Relaxed surfaces of MnAlSi (P4/nmm)

Miller indices refer to the conventional cell with roughly a = 3.8 Å, c = 5.8 Å. A slab's termination, or an adsorbate's site, needn't be the most stable one. Unless it was free, the lattice is the bulk crystal's, which may come from another functional.

A (111) slab (8 Al, 8 Mn and 8 Si atoms, net moment 15.3 μB), relaxed in RPBE:
24
Lattice="5.4315 0 0 2.7158 6.4244 0 0 0 22.8404" pbc="T T F"
Si 4.074 0.707 7.225
Al 1.358 0.971 7.395
Mn 2.731 5.296 7.848
Mn 5.416 5.296 7.848
Al 4.074 3.118 7.994
Si 6.789 3.358 8.166
Si 4.074 6.074 9.713
Al 6.789 6.342 9.781
Mn 2.715 4.127 10.177
Mn 5.433 4.127 10.177
Al 1.358 1.974 10.596
Si 4.074 2.201 10.75
Si 6.789 4.908 12.09
Al 4.074 5.135 12.245
Mn 2.717 2.981 12.663
Mn 5.43 2.981 12.663
Al 4.074 0.766 13.059
Si 1.358 1.035 13.127
Si 4.074 3.751 14.674
Al 6.789 3.99 14.846
Mn 2.701 1.812 14.992
Mn 5.447 1.812 14.992
Al 4.074 6.138 15.445
Si 6.789 6.401 15.616

A (111) slab with H added as an adsorbate (16 Al, 1 H, 16 Mn and 16 Si atoms, net moment 30.6 μB), relaxed in RPBE with the first 24 atoms held:
49
Lattice="2.7158 6.4244 0 -8.1473 6.4244 0 0 0 22.8404" pbc="T T F"
Si -4.074 7.132 5.975
Si 1.358 7.132 5.975
Al -6.789 7.395 6.145
Al -1.358 7.395 6.145
Mn -5.447 5.296 6.598
Mn -2.701 5.296 6.598
Mn -0.015 5.296 6.598
Mn -5.416 11.721 6.598
Al -1.358 3.118 6.744
Al -4.074 9.543 6.744
Si -4.074 3.358 6.916
Si 1.358 3.358 6.916
Si -6.789 6.074 8.463
Si -1.358 6.074 8.463
Al -4.074 6.342 8.531
Al 1.358 6.342 8.531
Mn -2.717 4.127 8.927
Mn 0.001 4.127 8.927
Mn -5.433 10.552 8.927
Mn -2.715 10.552 8.927
Al -6.789 8.398 9.346
Al -1.358 8.398 9.346
Si -1.358 2.201 9.5
Si -4.074 8.625 9.5
Si -4.072 4.917 10.82
Si 1.36 4.911 10.843
Al -1.354 5.134 10.996
Al -4.074 11.555 10.991
Mn -2.716 2.984 11.419
Mn 0.006 2.98 11.409
Mn -5.433 9.404 11.413
Mn -2.714 9.408 11.42
Al -4.065 7.196 11.818
Al 1.354 7.196 11.81
Si -6.786 7.45 11.874
Si -1.357 7.461 11.887
Si -1.349 3.727 13.412
Si -4.076 10.169 13.42
Al -4.073 4.062 13.462
Al 1.359 3.988 13.59
Mn 0.02 1.802 13.735
Mn -5.444 8.233 13.741
Mn -2.677 8.236 13.8
Mn -0.032 8.233 13.797
Al -6.785 6.132 14.198
Al -1.354 6.111 14.162
Si -4.075 6.402 14.386
Si 1.367 6.399 14.371
H -1.352 8.984 14.706

A (111) slab with S added as an adsorbate (16 Al, 16 Mn, 1 S and 16 Si atoms, net moment 30 μB), relaxed in RPBE with the first 24 atoms held:
49
Lattice="2.7158 6.4244 0 -8.1473 6.4244 0 0 0 22.8404" pbc="T T F"
Si -4.074 7.132 5.975
Si 1.358 7.132 5.975
Al -6.789 7.395 6.145
Al -1.358 7.395 6.145
Mn -5.447 5.296 6.598
Mn -2.701 5.296 6.598
Mn -0.015 5.296 6.598
Mn -5.416 11.721 6.598
Al -1.358 3.118 6.744
Al -4.074 9.543 6.744
Si -4.074 3.358 6.916
Si 1.358 3.358 6.916
Si -6.789 6.074 8.463
Si -1.358 6.074 8.463
Al -4.074 6.342 8.531
Al 1.358 6.342 8.531
Mn -2.717 4.127 8.927
Mn 0.001 4.127 8.927
Mn -5.433 10.552 8.927
Mn -2.715 10.552 8.927
Al -6.789 8.398 9.346
Al -1.358 8.398 9.346
Si -1.358 2.201 9.5
Si -4.074 8.625 9.5
Si -4.07 4.923 10.817
Si 1.356 4.909 10.847
Al -1.349 5.145 10.999
Al -4.08 11.555 10.983
Mn -2.721 2.993 11.423
Mn 0.004 2.972 11.403
Mn -5.434 9.399 11.403
Mn -2.709 9.421 11.423
Al -4.051 7.205 11.817
Al 1.339 7.194 11.819
Si -6.789 7.443 11.866
Si -1.355 7.477 11.921
Si -1.345 3.679 13.384
Si -4.083 10.151 13.393
Al -4.068 4.082 13.497
Al 1.352 3.968 13.571
Mn 0.028 1.77 13.739
Mn -5.456 8.227 13.732
Mn -2.686 8.223 13.833
Mn -0.021 8.188 13.843
Al -1.375 6.055 14.114
Al -6.771 6.107 14.199
Si -4.083 6.416 14.37
Si 1.373 6.357 14.372
S -1.347 9.168 15.41

A (111) slab (16 Al, 16 Mn and 16 Si atoms, net moment 30.5 μB), relaxed in RPBE with the first 24 atoms held:
48
Lattice="2.7158 6.4244 0 -8.1473 6.4244 0 0 0 22.8404" pbc="T T F"
Si -4.074 7.132 5.975
Si 1.358 7.132 5.975
Al -6.789 7.395 6.145
Al -1.358 7.395 6.145
Mn -5.447 5.296 6.598
Mn -2.701 5.296 6.598
Mn -0.015 5.296 6.598
Mn -5.416 11.721 6.598
Al -1.358 3.118 6.744
Al -4.074 9.543 6.744
Si -4.074 3.358 6.916
Si 1.358 3.358 6.916
Si -6.789 6.074 8.463
Si -1.358 6.074 8.463
Al -4.074 6.342 8.531
Al 1.358 6.342 8.531
Mn -2.717 4.127 8.927
Mn 0.001 4.127 8.927
Mn -5.433 10.552 8.927
Mn -2.715 10.552 8.927
Al -6.789 8.398 9.346
Al -1.358 8.398 9.346
Si -1.358 2.201 9.5
Si -4.074 8.625 9.5
Si -4.073 4.909 10.84
Si 1.359 4.909 10.84
Al -1.356 5.137 10.995
Al -4.072 11.561 10.995
Mn -2.713 2.983 11.414
Mn 0 2.983 11.413
Mn -5.429 9.408 11.414
Mn -2.716 9.407 11.413
Al -4.072 7.191 11.809
Al 1.359 7.191 11.809
Si -6.788 7.46 11.879
Si -1.356 7.461 11.879
Si -1.355 3.754 13.422
Si -4.071 10.178 13.422
Al -4.073 3.992 13.594
Al 1.359 3.992 13.593
Mn 0.016 1.814 13.741
Mn -5.443 8.239 13.742
Mn -2.7 8.238 13.742
Mn -0.011 8.239 13.744
Al -6.787 6.141 14.197
Al -1.355 6.141 14.198
Si -4.072 6.403 14.369
Si 1.361 6.403 14.369
